Relaxed structures: Fmmm Rb2P3(111) on P-3m1 La2O2Se(01-11)

3 cells of Rb2P3(111) on 5 of La2O2Se(01-11), with [1-21] along [5-1-4-3]; the film is strained by +4.0% and −0.6% in the plane and −0.9% along its normal. The learned potential PET-MAD placed the film on the substrate, for up to three pairs of terminations. DFT then relaxed up to 6 Å on each side of the interface, with the rest of the substrate held and the rest of the film rigid, and the same atoms of each slab alone.

The interface (60 La, 60 O, 72 P, 48 Rb and 30 Se atoms), relaxed in r2SCAN+rVV10:
270
Lattice="-10.185 -7.9754 0 10.185 -7.9754 0 0 0 53.76" pbc="T T F"
O -4.077 -12.65 6.601
O -0.003 -12.65 6.601
O 4.071 -12.651 6.601
O -2.04 -4.675 6.601
O 2.034 -4.675 6.601
La -2.043 -13.712 7.125
La 2.031 -13.712 7.125
Se -6.113 -8.196 7.085
Se -2.039 -8.196 7.085
Se 2.035 -8.196 7.085
Se 6.109 -8.196 7.085
La -4.08 -5.737 7.125
La -0.006 -5.737 7.125
La 4.068 -5.737 7.125
Se -0.002 -0.221 7.085
La -4.076 -10.547 7.511
La -0.002 -10.547 7.511
La 4.072 -10.547 7.511
La -2.039 -2.572 7.511
La 2.035 -2.572 7.511
O -2.038 -11.566 8.279
O 2.037 -11.566 8.279
O -4.075 -3.591 8.279
O -0.001 -3.591 8.279
O 4.074 -3.591 8.279
O -2.039 -14.234 9.468
O 2.035 -14.234 9.468
O -4.076 -6.259 9.468
O -0.002 -6.259 9.468
O 4.072 -6.259 9.468
La -0.004 -15.315 10.221
La -6.115 -7.34 10.221
La -2.041 -7.34 10.221
La 2.033 -7.34 10.221
La 6.107 -7.34 10.221
Se -4.076 -9.7 10.416
Se -0.002 -9.7 10.416
Se 4.072 -9.7 10.416
Se -2.039 -1.725 10.416
Se 2.035 -1.725 10.416
La -2.038 -12.088 10.583
La 2.036 -12.088 10.583
La -4.075 -4.112 10.583
La -0.001 -4.112 10.583
La 4.073 -4.112 10.583
O 0 -13.162 11.306
O -6.111 -5.186 11.306
O -2.037 -5.186 11.306
O 2.037 -5.186 11.306
O 6.111 -5.186 11.306
O 0 -15.79 12.633
O -6.111 -7.814 12.633
O -2.037 -7.814 12.633
O 2.037 -7.814 12.633
O 6.111 -7.814 12.633
La -8.148 -8.9 13.409
La -4.074 -8.9 13.409
La 0 -8.9 13.409
La 4.074 -8.9 13.409
La 8.148 -8.9 13.409
Se -2.037 -11.268 13.552
Se 2.037 -11.268 13.552
Se -4.074 -3.293 13.552
Se 0 -3.293 13.552
Se 4.074 -3.293 13.552
La 0 -13.637 13.695
La -6.111 -5.662 13.695
La -2.037 -5.662 13.695
La 2.037 -5.662 13.695
La 6.111 -5.662 13.695
O -8.148 -6.747 14.471
O -4.074 -6.747 14.471
O 0 -6.747 14.471
O 4.074 -6.747 14.471
O 8.148 -6.747 14.471
O -8.148 -9.375 15.797
O -4.074 -9.375 15.797
O 0 -9.375 15.797
O 4.074 -9.375 15.797
O 8.148 -9.375 15.797
La -6.111 -10.46 16.573
La -2.037 -10.46 16.573
La 2.037 -10.46 16.573
La 6.111 -10.46 16.573
La 0 -2.485 16.573
Se 0 -12.829 16.716
Se -6.111 -4.854 16.716
Se -2.037 -4.854 16.716
Se 2.037 -4.854 16.716
Se 6.111 -4.854 16.716
La -8.148 -7.222 16.859
La -4.074 -7.222 16.859
La 0 -7.222 16.859
La 4.074 -7.222 16.859
La 8.148 -7.222 16.859
O -6.111 -8.308 17.635
O -2.037 -8.308 17.635
O 2.037 -8.308 17.635
O 6.111 -8.308 17.635
O 0 -0.333 17.635
O -6.092 -10.928 18.961
O -2.052 -10.924 18.954
O 2.047 -10.926 18.951
O 6.105 -10.926 18.96
O -0.009 -2.949 18.953
La -4.061 -12.002 19.73
La -0.005 -12.04 19.69
La 4.07 -12.008 19.71
La -2.042 -4.053 19.714
La 2.037 -4.051 19.685
Se -8.14 -6.421 19.871
Se -4.084 -6.415 19.876
Se 0 -6.418 19.88
Se 4.09 -6.41 19.862
Se 8.132 -6.424 19.899
La -2.061 -8.774 20.043
La 2.062 -8.772 20.04
La -0.006 -0.797 20.034
La -6.087 -8.782 20.061
La 6.093 -8.784 20.062
O 0.002 -9.826 20.727
O 4.068 -9.865 20.827
O -2.049 -1.87 20.795
O 2.042 -1.871 20.755
O -4.063 -9.866 20.856
O -0.017 -12.549 21.978
O 4.075 -12.54 22.037
O -2.096 -4.589 22.021
O 2.092 -4.578 21.988
O -4.053 -12.531 22.073
La 2.046 -13.547 22.82
La -4.112 -5.599 22.83
La 4.102 -5.584 22.784
La 0.003 -5.548 22.835
La -2.05 -13.548 22.89
La 0.014 -10.31 23.004
La 2.047 -2.383 23.046
La -2.044 -2.379 23.102
Se 0.011 -15.876 23.212
La 4.045 -10.446 23.229
Se -6.123 -7.989 23.208
Se 6.075 -7.983 23.248
Se -2.047 -7.929 23.219
Se 2.08 -7.915 23.243
La -4.056 -10.435 23.284
O 0.002 -3.341 23.383
O 1.941 -11.389 23.614
O -1.923 -11.383 23.679
O -4.047 -3.479 23.749
O 4.033 -3.485 23.756
P 3.339 -13.075 25.856
P 6.374 -5.1 25.978
P -0.247 -5.098 26.108
Rb -0.393 -11.81 26.162
Rb 4.18 -7.846 26.285
Rb -9.175 -7.846 26.408
Rb 3.078 -3.896 26.355
Rb -3.632 -3.753 26.413
Rb -2.42 -7.843 26.526
P 3.167 -11.083 26.697
P 7.789 -6.565 26.717
P -3.787 -11.086 26.813
P -0.157 -3.053 26.794
P -5.609 -6.558 26.851
P 1.01 -6.594 27.002
P -1.242 -14.079 28.491
P 4.212 -10.582 28.544
P -2.584 -10.626 28.565
P 2.142 -6.09 28.749
P -4.585 -6.035 28.671
P 0.856 -2.601 28.668
Rb -5.92 -9.253 29.222
Rb 0.869 -9.29 29.244
Rb 7.643 -9.234 29.206
Rb 2.304 -13.324 29.292
P -1.227 -12.108 29.361
Rb 5.693 -5.39 29.356
Rb -1.099 -5.273 29.44
P -4.703 -4.064 29.516
P 2.189 -4.081 29.519
Rb -0.867 -14.435 32
P -7.559 -7.653 32.01
P -0.769 -7.653 32.01
P 6.021 -7.653 32.01
Rb -4.262 -6.46 32
Rb 2.528 -6.46 32
Rb -2.807 -10.518 32.201
Rb 3.983 -10.518 32.201
Rb 0.588 -2.542 32.201
P -6.262 -9.2 32.784
P 0.528 -9.2 32.784
P 7.318 -9.2 32.784
P 2.606 -13.659 32.883
P -0.789 -5.684 32.883
P 6.001 -5.684 32.883
P -4.97 -8.741 34.446
P 1.82 -8.741 34.446
P 8.61 -8.741 34.446
P -2.906 -13.219 34.556
P -6.301 -5.244 34.556
P 0.489 -5.244 34.556
Rb 0.428 -11.893 35.14
Rb -2.967 -3.918 35.14
Rb 3.823 -3.918 35.14
Rb -8.301 -7.983 35.329
Rb -1.511 -7.983 35.329
Rb 5.279 -7.983 35.329
P -5.006 -6.784 35.335
P 1.784 -6.784 35.335
P 8.574 -6.784 35.335
P -1.151 -10.333 37.925
P 5.639 -10.333 37.925
Rb -4.644 -9.139 37.916
Rb 2.146 -9.139 37.916
P 2.244 -2.357 37.925
Rb -1.249 -1.164 37.916
Rb -3.19 -13.197 38.117
Rb -6.585 -5.222 38.117
Rb 0.205 -5.222 38.117
P 0.145 -11.879 38.7
P -3.25 -3.903 38.7
P 3.541 -3.903 38.7
P -7.961 -8.364 38.799
P -1.171 -8.364 38.799
P 5.619 -8.364 38.799
P -5.352 -11.421 40.361
P 1.438 -11.421 40.361
P -1.957 -3.445 40.361
P -6.683 -7.923 40.471
P 0.107 -7.923 40.471
P 6.897 -7.923 40.471
Rb 0.046 -14.573 41.055
Rb -3.35 -6.597 41.055
Rb 3.441 -6.597 41.055
Rb -1.893 -10.663 41.244
Rb 4.897 -10.663 41.244
Rb 1.502 -2.687 41.244
P -5.389 -9.463 41.25
P 1.401 -9.463 41.25
P 8.191 -9.463 41.25
P -1.543 -12.993 43.833
Rb -5.038 -11.819 43.809
Rb 1.752 -11.819 43.809
P -4.938 -5.018 43.833
P 1.852 -5.018 43.833
Rb -1.643 -3.843 43.809
Rb -6.986 -7.845 44.013
Rb -0.196 -7.845 44.013
Rb 6.594 -7.845 44.013
P -0.234 -14.512 44.652
P -1.535 -11.017 44.698
P 5.256 -11.017 44.698
P -3.629 -6.537 44.652
P 3.161 -6.537 44.652
P 1.86 -3.041 44.698
P 1.012 -14.039 46.364
P -0.233 -10.546 46.352
P 6.557 -10.546 46.352
P -2.383 -6.064 46.364
P 4.407 -6.064 46.364
P 3.162 -2.571 46.352
Rb -3.608 -9.263 46.815
Rb 3.182 -9.263 46.815
Rb -0.213 -1.287 46.815
Rb -2.284 -13.23 47.154
P 1.04 -12.063 47.18
Rb -5.679 -5.255 47.154
Rb 1.111 -5.255 47.154
P -2.355 -4.087 47.18
P 4.435 -4.087 47.18

The strained slab of Fmmm Rb2P3(111) alone (72 P and 48 Rb atoms), relaxed in r2SCAN+rVV10:
120
Lattice="-10.185 -7.9754 0 10.185 -7.9754 0 0 0 34.56" pbc="T T F"
P 3.024 -12.98 6.687
P -0.389 -5.007 6.698
P 6.398 -5.013 6.7
Rb -0.491 -11.857 6.773
Rb -3.884 -3.874 6.78
Rb 2.904 -3.875 6.774
Rb -9.363 -7.805 7.105
Rb -2.577 -7.81 7.094
Rb 4.21 -7.809 7.096
P -3.775 -11.007 7.544
P -0.381 -3.029 7.549
P 2.998 -11.011 7.561
P -5.937 -6.546 7.566
P 0.864 -6.54 7.552
P 7.656 -6.542 7.551
P -1.272 -14.057 9.248
P -4.648 -6.074 9.236
P 2.126 -6.08 9.246
P -2.554 -10.551 9.277
P 4.251 -10.544 9.267
P 0.843 -2.574 9.279
Rb -5.971 -9.237 9.897
Rb 0.814 -9.237 9.897
Rb 7.605 -9.242 9.896
Rb 2.273 -13.238 10.075
P -1.197 -12.053 10.052
Rb -1.124 -5.263 10.074
Rb 5.665 -5.264 10.073
P -4.607 -4.081 10.071
P 2.199 -4.077 10.054
Rb -0.873 -14.398 12.657
P -7.565 -7.616 12.667
P -0.775 -7.616 12.667
P 6.015 -7.616 12.667
Rb -4.268 -6.423 12.657
Rb 2.522 -6.423 12.657
Rb -2.814 -10.48 12.858
Rb 3.976 -10.48 12.858
Rb 0.581 -2.505 12.858
P -6.269 -9.162 13.441
P 0.521 -9.162 13.441
P 7.311 -9.162 13.441
P 2.6 -13.622 13.54
P -0.795 -5.647 13.54
P 5.995 -5.647 13.54
P -4.976 -8.704 15.103
P 1.814 -8.704 15.103
P 8.604 -8.704 15.103
P -2.912 -13.182 15.213
P -6.307 -5.207 15.213
P 0.483 -5.207 15.213
Rb 0.421 -11.856 15.797
Rb -2.974 -3.881 15.797
Rb 3.816 -3.881 15.797
Rb -8.307 -7.946 15.986
Rb -1.517 -7.946 15.986
Rb 5.273 -7.946 15.986
P -5.013 -6.747 15.992
P 1.777 -6.747 15.992
P 8.567 -6.747 15.992
P -1.158 -10.295 18.582
P 5.632 -10.295 18.582
Rb -4.65 -9.102 18.573
Rb 2.14 -9.102 18.573
P 2.237 -2.32 18.582
Rb -1.255 -1.127 18.573
Rb -3.196 -13.16 18.774
Rb -6.591 -5.184 18.774
Rb 0.199 -5.184 18.774
P 0.139 -11.841 19.357
P -3.256 -3.866 19.357
P 3.534 -3.866 19.357
P -7.967 -8.326 19.455
P -1.177 -8.326 19.455
P 5.613 -8.326 19.455
P -5.358 -11.383 21.018
P 1.432 -11.383 21.018
P -1.963 -3.408 21.018
P -6.689 -7.886 21.128
P 0.101 -7.886 21.128
P 6.891 -7.886 21.128
Rb 0.039 -14.535 21.712
Rb -3.356 -6.56 21.712
Rb 3.434 -6.56 21.712
Rb -1.9 -10.625 21.901
Rb 4.891 -10.625 21.901
P -5.395 -9.426 21.907
P 1.395 -9.426 21.907
P 8.185 -9.426 21.907
Rb 1.496 -2.65 21.901
P -1.55 -12.956 24.49
Rb -5.045 -11.781 24.466
Rb 1.746 -11.781 24.466
P -4.945 -4.981 24.49
P 1.845 -4.981 24.49
Rb -1.649 -3.806 24.466
Rb -6.993 -7.808 24.67
Rb -0.203 -7.808 24.67
Rb 6.587 -7.808 24.67
P -0.241 -14.475 25.309
P -3.636 -6.499 25.309
P 3.154 -6.499 25.309
P -1.541 -10.979 25.355
P 5.249 -10.979 25.355
P 1.854 -3.004 25.355
P 1.006 -14.002 27.021
P -0.24 -10.509 27.009
P 6.55 -10.509 27.009
P -2.389 -6.026 27.021
P 4.401 -6.026 27.021
P 3.155 -2.534 27.009
Rb -3.615 -9.225 27.471
Rb 3.175 -9.225 27.471
Rb -0.22 -1.25 27.471
Rb -2.291 -13.193 27.81
P 1.034 -12.025 27.837
Rb -5.686 -5.218 27.81
Rb 1.104 -5.218 27.81
P -2.361 -4.05 27.837
P 4.429 -4.05 27.837
